Relaxed structures: I41/amd Sn(100) on P63/mcm Sc5Si3(10-10)

5 cells of Sn(100) on 2 of Sc5Si3(10-10), with [010] along [0001]; the film is strained by −0.2% and −1.0% in the plane and +0.4% along its normal. The learned potential PET-MAD placed the film on the substrate, for up to three pairs of terminations. DFT then relaxed up to 6 Å on each side of the interface, with the rest of the substrate held and the rest of the film rigid, and the same atoms of each slab alone.

The interface (Sc40Si24Sn40), relaxed in r2SCAN+rVV10:
104
Lattice="5.8256 0 0 0 15.7646 0 0 0 35.84" pbc="T T F"
Sc 1.459 1.705 6.511
Sc 4.365 6.184 6.507
Sc 1.459 9.587 6.511
Sc 4.365 14.066 6.507
Si 4.372 0.974 6.617
Si 1.449 6.909 6.613
Si 4.372 8.856 6.617
Si 1.449 14.792 6.613
Sc 4.37 2.974 8.229
Sc 1.458 4.911 8.229
Sc 4.37 10.856 8.229
Sc 1.458 12.793 8.229
Sc 0.001 -0.001 8.825
Sc 2.914 0.004 8.821
Sc 0.001 7.881 8.825
Sc 2.914 7.886 8.821
Si 1.457 2.407 9.16
Si 4.37 5.477 9.153
Si 1.457 10.289 9.16
Si 4.37 13.359 9.153
Si 4.371 1.555 10.684
Si 1.461 6.327 10.68
Si 4.371 9.438 10.684
Si 1.461 14.209 10.68
Sc 0.002 3.943 11.071
Sc 2.914 3.94 11.072
Sc 0.002 11.825 11.071
Sc 2.914 11.822 11.072
Sc 1.456 0.952 11.691
Sc 4.369 6.93 11.691
Sc 1.456 8.834 11.691
Sc 4.369 14.813 11.691
Sc 4.369 1.904 13.34
Si 1.456 3.111 13.34
Si 4.369 4.772 13.34
Sc 1.456 5.978 13.34
Sc 4.369 9.786 13.34
Si 1.456 10.993 13.34
Si 4.369 12.654 13.34
Sc 1.456 13.861 13.34
Sc 1.51 0.945 15.003
Sc 4.36 6.938 14.977
Sc 1.448 8.827 14.977
Sc 4.423 14.821 15.002
Sc 5.82 3.891 15.596
Sc 2.915 4.016 15.627
Sc 0.002 11.748 15.626
Sc 2.907 11.875 15.595
Si 1.295 6.336 16.029
Si 4.207 9.429 16.029
Si 4.371 1.562 16.063
Si 1.457 14.205 16.063
Si 1.532 2.403 17.407
Si 4.446 5.522 17.407
Si 1.534 10.244 17.404
Si 4.445 13.365 17.405
Sc 0.125 0.038 17.898
Sc 2.796 7.733 17.879
Sc 5.709 8.033 17.879
Sc 3.038 15.731 17.898
Sc 1.345 4.918 18.409
Sc 4.258 10.85 18.407
Sc 4.41 3.047 18.486
Sc 1.496 12.717 18.485
Sn 2.038 2.041 20.123
Sn 4.945 13.73 20.119
Sn 3.318 5.391 20.523
Sn 3.729 8.579 20.548
Sn 0.398 10.385 20.532
Sn 4.938 1.022 20.623
Sn 0.814 7.193 20.555
Sn 2.016 14.749 20.614
Sn 0.094 4.136 20.956
Sn 3.006 11.636 20.951
Sn 2.652 15.397 23.449
Sn 5.565 0.358 23.463
Sn 2.86 2.723 23.466
Sn 3.202 5.845 23.494
Sn 0.321 6.766 23.474
Sn 3.239 8.99 23.465
Sn 0.294 9.914 23.5
Sn 5.775 13.039 23.474
Sn 5.801 3.438 23.7
Sn 2.892 12.323 23.695
Sn 0.062 1.259 26.48
Sn 2.974 1.865 26.48
Sn 0.062 4.412 26.48
Sn 2.974 5.018 26.48
Sn 0.062 7.565 26.48
Sn 2.974 8.171 26.48
Sn 0.062 10.718 26.48
Sn 2.974 11.323 26.48
Sn 0.062 13.871 26.48
Sn 2.974 14.476 26.48
Sn 2.968 2.827 29.328
Sn 2.968 5.98 29.328
Sn 2.968 9.133 29.328
Sn 2.968 12.286 29.328
Sn 2.968 15.439 29.328
Sn 0.055 0.42 29.361
Sn 0.055 3.573 29.361
Sn 0.055 6.726 29.361
Sn 0.055 9.879 29.361
Sn 0.055 13.032 29.361

The strained slab of I41/amd Sn(100) alone (Sn40), relaxed in r2SCAN+rVV10:
40
Lattice="5.8256 0 0 0 15.7646 0 0 0 22.4" pbc="T T F"
Sn 2.944 1.406 6.995
Sn 0.031 1.726 6.987
Sn 2.944 4.564 7.001
Sn 0.032 4.869 6.986
Sn 2.944 7.721 6.987
Sn 0.031 8.021 7.005
Sn 2.944 10.873 6.969
Sn 0.032 11.179 7.022
Sn 2.944 14.019 6.975
Sn 0.031 14.342 7.012
Sn 0.03 0.248 9.68
Sn 2.944 2.932 9.674
Sn 0.031 3.4 9.673
Sn 2.944 6.088 9.673
Sn 0.031 6.546 9.682
Sn 2.944 9.238 9.66
Sn 0.031 9.692 9.697
Sn 2.943 12.384 9.654
Sn 0.031 12.85 9.695
Sn 2.943 15.536 9.663
Sn 0.035 1.262 12.64
Sn 2.947 1.867 12.639
Sn 0.035 4.415 12.64
Sn 2.947 5.02 12.639
Sn 0.035 7.567 12.64
Sn 2.947 8.173 12.639
Sn 0.035 10.72 12.64
Sn 2.947 11.326 12.639
Sn 0.035 13.873 12.64
Sn 2.947 14.479 12.639
Sn 0.028 0.422 15.52
Sn 2.94 2.829 15.487
Sn 0.028 3.575 15.52
Sn 2.94 5.982 15.487
Sn 0.028 6.728 15.52
Sn 2.94 9.135 15.487
Sn 0.028 9.881 15.52
Sn 2.94 12.288 15.487
Sn 0.028 13.034 15.52
Sn 2.94 15.441 15.487

The interface (Sc40Si24Sn40), relaxed in r2SCAN+rVV10:
104
Lattice="5.8256 0 0 0 15.7646 0 0 0 38.4" pbc="T T F"
Si 1.465 2.266 7.685
Si 4.38 5.614 7.687
Si 1.465 10.148 7.685
Si 4.38 13.497 7.687
Sc 0 0.005 8.154
Sc 0 7.887 8.154
Sc 2.912 7.878 8.155
Sc 2.912 15.76 8.155
Sc 4.363 3.013 8.56
Sc 1.447 4.866 8.555
Sc 4.363 10.896 8.56
Sc 1.447 12.748 8.555
Sc 1.455 2.033 10.346
Sc 4.371 5.85 10.347
Sc 1.455 9.915 10.346
Sc 4.371 13.732 10.347
Si 4.368 0.89 10.352
Si 1.452 6.99 10.352
Si 4.368 8.772 10.352
Si 1.452 14.872 10.352
Sc 4.367 2.998 12.005
Sc 1.458 4.886 12.006
Sc 4.367 10.88 12.005
Sc 1.458 12.768 12.006
Sc 0 0 12.609
Sc 2.913 0 12.609
Sc 0 7.882 12.609
Sc 2.913 7.882 12.609
Si 1.456 2.386 13.027
Si 4.369 5.497 13.027
Si 1.456 10.268 13.027
Si 4.369 13.379 13.027
Si 4.369 1.555 14.465
Si 1.456 6.327 14.465
Si 4.369 9.438 14.465
Si 1.456 14.209 14.465
Sc 0 3.941 14.918
Sc 2.913 3.941 14.918
Sc 0 11.824 14.877
Sc 2.913 11.823 14.877
Sc 1.456 0.969 15.508
Sc 4.369 6.913 15.507
Sc 1.456 8.82 15.497
Sc 4.369 14.827 15.497
Sc 4.369 9.769 17.12
Si 1.456 10.963 17.1
Si 4.368 12.685 17.101
Sc 1.456 13.878 17.122
Sc 4.369 1.908 17.191
Si 1.457 3.109 17.215
Si 4.368 4.772 17.214
Sc 1.456 5.973 17.191
Sc 1.456 0.955 18.884
Sc 4.369 6.928 18.881
Sc 1.456 8.932 18.946
Sc 4.369 14.714 18.951
Sc 0 11.822 19.29
Sc 2.912 11.822 19.291
Sc 0 3.943 19.577
Sc 2.912 3.943 19.578
Si 4.369 1.517 19.749
Si 1.456 6.367 19.749
Si 4.369 9.538 19.664
Si 1.456 14.107 19.668
Sn 1.455 2.147 21.727
Sn 4.369 5.739 21.724
Sn 1.455 11.228 21.844
Sn 4.369 12.427 21.837
Sn 1.455 8.168 21.998
Sn 4.368 15.48 21.996
Sn 4.368 8.692 22.121
Sn 1.455 14.957 22.127
Sn 4.368 2.766 22.217
Sn 1.455 5.119 22.22
Sn 1.453 10.511 24.738
Sn 4.367 13.116 24.732
Sn 1.454 1.129 24.844
Sn 4.367 6.738 24.838
Sn 4.366 9.992 24.841
Sn 1.454 13.636 24.844
Sn 4.367 0.441 24.873
Sn 1.454 7.42 24.874
Sn 4.368 3.724 24.975
Sn 1.455 4.136 24.971
Sn 1.457 2.033 27.746
Sn 4.37 2.639 27.746
Sn 1.457 5.186 27.746
Sn 4.37 5.792 27.746
Sn 1.457 8.339 27.746
Sn 4.37 8.945 27.746
Sn 1.457 11.492 27.746
Sn 4.37 12.098 27.746
Sn 1.457 14.645 27.746
Sn 4.37 15.25 27.746
Sn 4.363 0.448 30.593
Sn 1.45 1.194 30.626
Sn 4.363 3.601 30.593
Sn 1.45 4.347 30.626
Sn 4.363 6.754 30.593
Sn 1.45 7.5 30.626
Sn 4.363 9.907 30.593
Sn 1.45 10.653 30.626
Sn 4.363 13.06 30.593
Sn 1.45 13.806 30.626

The interface (Sc40Si24Sn40), relaxed in r2SCAN+rVV10:
104
Lattice="5.8256 0 0 0 15.7646 0 0 0 36" pbc="T T F"
Sc 4.37 2.879 6.576
Sc 1.456 5.008 6.574
Sc 4.37 10.762 6.576
Sc 1.456 12.89 6.574
Sc 0.004 -0.001 7.121
Sc 2.912 0.002 7.121
Sc 0.004 7.882 7.121
Sc 2.912 7.884 7.121
Si 1.458 2.413 7.273
Si 4.373 5.47 7.265
Si 1.458 10.296 7.273
Si 4.373 13.352 7.265
Si 4.371 1.544 8.923
Si 1.457 6.341 8.92
Si 4.371 9.427 8.923
Si 1.457 14.223 8.92
Sc 0.001 3.943 9.29
Sc 2.913 3.942 9.291
Sc 0.001 11.826 9.29
Sc 2.913 11.825 9.291
Sc 1.455 0.978 9.921
Sc 4.369 6.906 9.919
Sc 1.455 8.86 9.921
Sc 4.369 14.788 9.919
Sc 4.369 1.904 11.57
Si 1.456 3.111 11.57
Si 4.369 4.772 11.57
Sc 1.456 5.978 11.57
Sc 4.369 9.786 11.57
Si 1.456 10.993 11.57
Si 4.369 12.654 11.57
Sc 1.456 13.861 11.57
Sc 1.456 0.952 13.219
Sc 4.369 6.93 13.219
Sc 1.456 8.834 13.219
Sc 4.369 14.813 13.219
Sc 2.906 11.819 13.835
Sc 5.818 11.824 13.83
Sc 0 3.936 13.859
Sc 2.917 3.949 13.859
Si 1.455 6.317 14.244
Si 4.373 9.438 14.228
Si 1.444 14.207 14.227
Si 4.346 1.571 14.259
Si 1.46 2.397 15.736
Si 4.371 5.472 15.765
Si 1.431 10.288 15.762
Si 4.341 13.354 15.752
Sc 5.788 0.013 16.063
Sc 0.005 7.871 16.075
Sc 2.91 7.886 16.062
Sc 2.891 15.755 16.086
Sc 4.354 10.858 16.631
Sc 1.425 12.788 16.632
Sc 1.518 4.885 16.71
Sc 4.339 2.994 16.784
Si 1.487 7.028 18.194
Si 4.359 8.774 18.162
Si 1.41 14.882 18.155
Si 4.334 0.827 18.256
Sc 1.441 1.795 18.419
Sc 4.516 6.121 18.494
Sc 1.484 9.744 18.505
Sc 4.37 13.861 18.485
Sn 2.701 4.205 19.592
Sn 4.414 10.966 19.716
Sn 1.508 12.702 19.687
Sn 5.625 3.687 20.129
Sn 0.336 15.738 20.646
Sn 3.266 1.4 20.82
Sn 0.791 6.61 20.805
Sn 3.608 8.038 20.761
Sn 3.784 13.608 21.447
Sn 0.954 10.235 21.45
Sn 0.341 2.875 23.011
Sn 3.369 8.655 23.633
Sn 0.399 15.409 23.621
Sn 3.273 2.494 23.688
Sn 3.322 11.614 23.658
Sn 0.411 12.381 23.667
Sn 3.396 5.518 23.768
Sn 0.49 5.782 23.774
Sn 0.429 8.82 23.948
Sn 3.294 15.223 23.881
Sn 0.44 0.713 26.608
Sn 3.353 1.318 26.607
Sn 0.44 3.865 26.608
Sn 3.353 4.471 26.607
Sn 0.44 7.018 26.608
Sn 3.353 7.624 26.607
Sn 0.44 10.171 26.608
Sn 3.353 10.777 26.607
Sn 0.44 13.324 26.608
Sn 3.353 13.93 26.607
Sn 3.346 2.28 29.455
Sn 0.433 3.026 29.488
Sn 3.346 5.433 29.455
Sn 0.433 6.179 29.488
Sn 3.346 8.586 29.455
Sn 0.433 9.332 29.488
Sn 3.346 11.739 29.455
Sn 0.433 12.485 29.488
Sn 3.346 14.892 29.455
Sn 0.433 15.638 29.488
